Relaxed structures: F-43m BAs(100) on Fm-3m CdO(100)

4 cells of BAs(100) on 4 of CdO(100), with [011] along [011]; the film is strained by −1.6% and −1.6% in the plane and +0.9% along its normal. The learned potential PET-MAD placed the film on the substrate, for up to three pairs of terminations. DFT then relaxed up to 6 Å on each side of the interface, with the rest of the substrate held and the rest of the film rigid, and the same atoms of each slab alone.

The interface (40 As, 40 B, 40 Cd and 40 O atoms), relaxed in r2SCAN+rVV10:
160
Lattice="6.6548 0 0 0 6.6548 0 0 0 60.48" pbc="T T F"
Cd 1.665 1.662 6.928
Cd 4.992 1.662 6.928
O 0 3.326 6.921
O 3.327 3.326 6.921
Cd 1.665 4.989 6.928
Cd 4.992 4.989 6.928
O 0 6.654 6.921
O 3.327 6.654 6.921
O 1.66 1.662 9.265
O 4.987 1.662 9.265
Cd 3.325 3.325 9.252
Cd 6.652 3.325 9.252
O 1.66 4.989 9.265
O 4.987 4.989 9.265
Cd 3.325 6.653 9.252
Cd 6.652 6.653 9.252
O 0 0 11.593
O 3.327 0 11.593
Cd 1.664 1.664 11.593
Cd 4.991 1.664 11.593
O 0 3.327 11.593
O 3.327 3.327 11.593
Cd 1.664 4.991 11.593
Cd 4.991 4.991 11.593
Cd 0 0 13.945
Cd 3.327 0 13.945
O 1.664 1.664 13.945
O 4.991 1.664 13.945
Cd 0 3.327 13.945
Cd 3.327 3.327 13.945
O 1.664 4.991 13.945
O 4.991 4.991 13.945
O 0 0 16.298
O 3.327 0 16.298
Cd 1.664 1.664 16.298
Cd 4.991 1.664 16.298
O 0 3.327 16.298
O 3.327 3.327 16.298
Cd 1.664 4.991 16.298
Cd 4.991 4.991 16.298
Cd 0 0 18.651
Cd 3.327 0 18.651
O 1.664 1.664 18.651
O 4.991 1.664 18.651
Cd 0 3.327 18.651
Cd 3.327 3.327 18.651
O 1.664 4.991 18.651
O 4.991 4.991 18.651
O 0 0 21.004
O 3.327 0 21.004
Cd 1.664 1.664 21.004
Cd 4.991 1.664 21.004
O 0 3.327 21.004
O 3.327 3.327 21.004
Cd 1.664 4.991 21.004
Cd 4.991 4.991 21.004
Cd 0 0 23.357
Cd 3.327 0 23.357
O 1.664 1.664 23.357
O 4.991 1.664 23.357
Cd 0 3.327 23.357
Cd 3.327 3.327 23.357
O 1.664 4.991 23.357
O 4.991 4.991 23.357
Cd 1.66 1.666 25.617
Cd 4.987 1.666 25.617
Cd 1.655 4.993 25.655
Cd 4.982 4.992 25.655
O 3.316 3.417 25.837
O 6.643 3.417 25.837
O 3.316 6.569 25.835
O 6.643 6.569 25.835
O 1.647 1.666 27.821
O 4.975 1.666 27.821
Cd 0.009 0.177 28.111
Cd 3.336 0.177 28.111
Cd 0.01 3.156 28.114
Cd 3.337 3.156 28.114
O 1.399 4.998 28.73
O 4.727 4.997 28.729
B 2.08 4.999 29.892
B 5.407 4.999 29.892
As 2.534 0.112 30.808
As 5.862 0.111 30.808
As 2.535 3.233 30.808
As 5.862 3.233 30.808
B 0.85 0.006 32.022
B 4.177 0.005 32.022
B 0.85 3.336 32.022
B 4.178 3.336 32.022
As 0.856 1.671 33.235
As 4.184 1.671 33.235
As 0.878 4.998 33.228
As 4.206 4.998 33.228
B 2.521 1.671 34.433
B 5.848 1.671 34.433
B 2.537 4.998 34.43
B 5.865 4.998 34.43
As 2.531 0.007 35.636
As 5.858 0.007 35.636
As 2.531 3.335 35.636
As 5.858 3.335 35.636
B 0.867 0.007 36.842
B 4.195 0.007 36.842
B 0.867 3.335 36.842
B 4.195 3.335 36.842
As 0.867 1.671 38.048
As 4.195 1.671 38.048
As 0.867 4.998 38.048
As 4.195 4.998 38.048
B 2.531 1.671 39.255
B 5.858 1.671 39.255
B 2.531 4.998 39.255
B 5.858 4.998 39.255
As 2.531 0.007 40.461
As 5.858 0.007 40.461
As 2.531 3.335 40.461
As 5.858 3.335 40.461
B 0.867 0.007 41.667
B 4.195 0.007 41.667
B 0.867 3.335 41.667
B 4.195 3.335 41.667
As 0.867 1.671 42.873
As 4.195 1.671 42.873
As 0.867 4.998 42.873
As 4.195 4.998 42.873
B 2.531 1.671 44.079
B 5.858 1.671 44.079
B 2.531 4.998 44.079
B 5.858 4.998 44.079
As 2.531 0.007 45.285
As 5.858 0.007 45.285
As 2.531 3.335 45.285
As 5.858 3.335 45.285
B 0.867 0.007 46.491
B 4.195 0.007 46.491
B 0.867 3.335 46.491
B 4.195 3.335 46.491
As 0.867 1.671 47.697
As 4.195 1.671 47.697
As 0.867 4.998 47.697
As 4.195 4.998 47.697
B 2.532 1.669 48.88
B 5.859 1.669 48.903
B 2.532 4.997 48.861
B 5.859 4.996 48.948
As 2.534 3.354 50.049
As 2.534 6.644 50.051
As 5.861 0.044 50.151
As 5.86 3.297 50.15
B 0.925 0.115 51.297
B 4.144 0.114 51.299
B 0.923 3.22 51.295
B 4.143 3.22 51.297
As 0.922 4.997 52.455
As 4.14 4.998 52.457
As 1.217 1.669 52.647
As 3.853 1.668 52.652
B 5.859 4.987 53.316
B 2.529 4.966 53.588

The strained slab of F-43m BAs(100) alone (40 As and 40 B atoms), relaxed in r2SCAN+rVV10:
80
Lattice="6.6548 0 0 0 6.6548 0 0 0 38.4" pbc="T T F"
B 3.317 5.001 7.459
B 4.997 5.002 7.46
As 2.521 0.079 8.094
As 5.794 0.08 8.095
As 2.519 3.268 8.095
As 5.794 3.269 8.094
B 0.829 3.362 9.276
B 0.83 6.642 9.275
B 4.157 0.026 9.361
B 4.157 3.322 9.36
As 0.831 1.674 10.509
As 0.831 5.002 10.528
As 4.158 1.674 10.589
As 4.158 5.001 10.587
B 2.483 1.674 11.75
B 5.833 1.675 11.75
B 2.486 5.002 11.756
B 5.83 5.002 11.756
As 2.495 0.011 12.963
As 5.822 0.011 12.963
As 2.495 3.338 12.963
As 5.822 3.338 12.963
B 0.831 0.011 14.169
B 4.159 0.011 14.169
B 0.831 3.338 14.169
B 4.159 3.338 14.169
As 0.831 1.674 15.375
As 4.159 1.674 15.375
As 0.831 5.002 15.375
As 4.159 5.002 15.375
B 2.495 1.674 16.581
B 5.822 1.674 16.581
B 2.495 5.002 16.581
B 5.822 5.002 16.581
As 2.495 0.011 17.787
As 5.822 0.011 17.787
As 2.495 3.338 17.787
As 5.822 3.338 17.787
B 0.831 0.011 18.993
B 4.159 0.011 18.993
B 0.831 3.338 18.993
B 4.159 3.338 18.993
As 0.831 1.674 20.199
As 4.159 1.674 20.199
As 0.831 5.002 20.199
As 4.159 5.002 20.199
B 2.495 1.674 21.405
B 5.822 1.674 21.405
B 2.495 5.002 21.405
B 5.822 5.002 21.405
As 2.495 0.011 22.611
As 5.822 0.011 22.611
As 2.495 3.338 22.611
As 5.822 3.338 22.611
B 0.831 0.011 23.817
B 4.159 0.011 23.817
B 0.831 3.338 23.817
B 4.159 3.338 23.817
As 0.831 1.674 25.024
As 4.159 1.674 25.024
As 0.831 5.002 25.024
As 4.159 5.002 25.024
B 2.496 1.672 26.207
B 5.823 1.672 26.229
B 2.496 5.001 26.187
B 5.823 4.999 26.275
As 2.498 3.357 27.375
As 2.498 6.648 27.377
As 5.825 0.048 27.478
As 5.824 3.3 27.477
B 0.889 0.118 28.623
B 4.108 0.118 28.625
B 0.888 3.224 28.621
B 4.107 3.224 28.623
As 0.886 5.001 29.781
As 4.104 5.001 29.783
As 1.181 1.673 29.974
As 3.817 1.671 29.979
B 5.823 4.99 30.642
B 2.493 4.969 30.914

The interface (40 As, 40 B, 40 Cd and 40 O atoms), relaxed in r2SCAN+rVV10:
160
Lattice="6.6548 0 0 0 6.6548 0 0 0 61.44" pbc="T T F"
O 0 3.326 6.843
O 3.327 3.326 6.843
O 0 6.654 6.843
O 3.327 6.654 6.843
Cd 1.665 1.662 6.851
Cd 4.992 1.662 6.851
Cd 1.665 4.989 6.851
Cd 4.992 4.989 6.851
O 1.66 1.662 9.187
O 4.987 1.662 9.187
Cd 3.325 3.325 9.174
Cd 6.652 3.325 9.174
O 1.66 4.989 9.187
O 4.987 4.989 9.187
Cd 3.325 6.653 9.174
Cd 6.652 6.653 9.174
O 0 0 11.515
O 3.327 0 11.515
Cd 1.664 1.664 11.515
Cd 4.991 1.664 11.515
O 0 3.327 11.515
O 3.327 3.327 11.515
Cd 1.664 4.991 11.515
Cd 4.991 4.991 11.515
Cd 0 0 13.867
Cd 3.327 0 13.867
O 1.664 1.664 13.867
O 4.991 1.664 13.867
Cd 0 3.327 13.867
Cd 3.327 3.327 13.867
O 1.664 4.991 13.867
O 4.991 4.991 13.867
O 0 0 16.22
O 3.327 0 16.22
Cd 1.664 1.664 16.22
Cd 4.991 1.664 16.22
O 0 3.327 16.22
O 3.327 3.327 16.22
Cd 1.664 4.991 16.22
Cd 4.991 4.991 16.22
Cd 0 0 18.573
Cd 3.327 0 18.573
O 1.664 1.664 18.573
O 4.991 1.664 18.573
Cd 0 3.327 18.573
Cd 3.327 3.327 18.573
O 1.664 4.991 18.573
O 4.991 4.991 18.573
O 0 0 20.926
O 3.327 0 20.926
Cd 1.664 1.664 20.926
Cd 4.991 1.664 20.926
O 0 3.327 20.926
O 3.327 3.327 20.926
Cd 1.664 4.991 20.926
Cd 4.991 4.991 20.926
Cd 0 0 23.279
Cd 3.327 0 23.279
O 1.664 1.664 23.279
O 4.991 1.664 23.279
Cd 0 3.327 23.279
Cd 3.327 3.327 23.279
O 1.664 4.991 23.279
O 4.991 4.991 23.279
O 3.313 0.056 25.53
Cd 4.964 1.615 25.596
Cd 1.684 1.661 25.58
Cd 1.685 5.013 25.566
Cd 4.974 5.077 25.608
O 3.329 3.236 25.694
O 6.596 3.21 25.693
O 0.038 0.096 25.785
O 1.502 4.728 27.731
O 4.963 4.967 27.791
Cd 3.277 3.519 27.928
Cd 6.485 3.397 27.99
Cd 0.497 6.569 28.054
O 2.417 0.829 28.971
Cd 3.932 5.906 29.449
O 5.872 0.39 29.69
As 2.583 2.236 30.069
As 5.917 2.081 30.196
B 4.209 2.15 31.335
B 0.958 2.197 31.325
B 3.442 5.484 31.603
B 1.814 5.507 31.788
As 0.974 0.53 32.537
As 4.181 0.487 32.547
As 0.947 3.836 32.542
As 4.163 3.822 32.527
B 5.903 0.476 33.688
B 5.881 3.864 33.686
B 2.581 0.578 33.833
B 2.572 3.777 33.827
As 5.894 2.17 34.908
As 5.896 5.497 34.939
As 2.563 2.176 35.038
As 2.572 5.502 34.966
B 0.903 2.174 36.166
B 4.231 2.174 36.166
B 0.903 5.502 36.166
B 4.231 5.502 36.166
As 0.903 0.511 37.372
As 4.231 0.511 37.372
As 0.903 3.838 37.372
As 4.231 3.838 37.372
B 2.567 0.511 38.578
B 5.895 0.511 38.578
B 2.567 3.838 38.578
B 5.895 3.838 38.578
As 2.567 2.174 39.784
As 5.895 2.174 39.784
As 2.567 5.502 39.784
As 5.895 5.502 39.784
B 0.903 2.174 40.99
B 4.231 2.174 40.99
B 0.903 5.502 40.99
B 4.231 5.502 40.99
As 0.903 0.511 42.197
As 4.231 0.511 42.197
As 0.903 3.838 42.197
As 4.231 3.838 42.197
B 2.567 0.511 43.403
B 5.895 0.511 43.403
B 2.567 3.838 43.403
B 5.895 3.838 43.403
As 2.567 2.174 44.609
As 5.895 2.174 44.609
As 2.567 5.502 44.609
As 5.895 5.502 44.609
B 0.903 2.174 45.815
B 4.231 2.174 45.815
B 0.903 5.502 45.815
B 4.231 5.502 45.815
As 0.903 0.511 47.021
As 4.231 0.511 47.021
As 0.903 3.838 47.021
As 4.231 3.838 47.021
B 2.567 0.511 48.227
B 5.895 0.511 48.227
B 2.567 3.838 48.227
B 5.895 3.838 48.227
As 2.557 2.176 49.377
As 5.911 2.176 49.377
As 2.552 5.504 49.481
As 5.913 5.504 49.482
B 4.236 2.174 50.49
B 0.907 2.174 50.56
B 4.232 5.503 50.679
B 0.906 5.502 50.785
As 4.231 0.57 51.808
As 4.23 3.783 51.804
As 0.905 0.612 51.945
As 0.906 3.741 51.94
B 2.631 1.218 52.836
B 5.833 1.208 52.837
B 2.63 3.13 52.837
B 5.834 3.142 52.835
As 2.985 2.175 54.604
As 5.49 2.178 54.597

The strained slab of F-43m BAs(100) alone (40 As and 40 B atoms), relaxed in r2SCAN+rVV10:
80
Lattice="6.6548 0 0 0 6.6548 0 0 0 38.4" pbc="T T F"
As 2.567 1.633 6.836
As 5.895 4.959 6.835
B 1.574 2.116 8.457
B 3.56 2.116 8.457
B 0.233 5.443 8.457
B 4.902 5.443 8.457
As 0.841 0.469 9.485
As 4.294 0.469 9.485
As 0.966 3.797 9.485
As 4.168 3.798 9.485
B 2.567 0.425 10.66
B 5.895 0.562 10.748
B 5.895 3.752 10.66
B 2.567 3.89 10.748
As 2.567 2.149 11.879
As 5.895 2.17 11.949
As 2.567 5.497 11.949
As 5.895 5.476 11.879
B 0.904 2.162 13.114
B 4.231 2.162 13.114
B 0.904 5.49 13.114
B 4.231 5.49 13.114
As 0.904 0.499 14.32
As 4.231 0.499 14.32
As 0.904 3.826 14.32
As 4.231 3.826 14.32
B 2.567 0.499 15.526
B 5.895 0.499 15.526
B 2.567 3.826 15.526
B 5.895 3.826 15.526
As 2.567 2.162 16.732
As 5.895 2.162 16.732
As 2.567 5.49 16.732
As 5.895 5.49 16.732
B 0.904 2.162 17.938
B 4.231 2.162 17.938
B 0.904 5.49 17.938
B 4.231 5.49 17.938
As 0.904 0.499 19.144
As 4.231 0.499 19.144
As 0.904 3.826 19.144
As 4.231 3.826 19.144
B 2.567 0.499 20.351
B 5.895 0.499 20.351
B 2.567 3.826 20.351
B 5.895 3.826 20.351
As 2.567 2.162 21.557
As 5.895 2.162 21.557
As 2.567 5.49 21.557
As 5.895 5.49 21.557
B 0.904 2.162 22.763
B 4.231 2.162 22.763
B 0.904 5.49 22.763
B 4.231 5.49 22.763
As 0.904 0.499 23.969
As 4.231 0.499 23.969
As 0.904 3.826 23.969
As 4.231 3.826 23.969
B 2.567 0.499 25.175
B 5.895 0.499 25.175
B 2.567 3.826 25.175
B 5.895 3.826 25.175
As 2.558 2.164 26.325
As 5.911 2.164 26.325
As 2.553 5.492 26.429
As 5.913 5.492 26.43
B 4.236 2.162 27.438
B 0.907 2.161 27.508
B 4.232 5.491 27.627
B 0.907 5.49 27.732
As 4.231 0.558 28.756
As 4.231 3.771 28.752
As 0.905 0.6 28.892
As 0.906 3.729 28.888
B 2.631 1.206 29.784
B 5.834 1.196 29.785
B 2.631 3.118 29.784
B 5.835 3.13 29.783
As 5.49 2.166 31.545
As 2.985 2.163 31.552
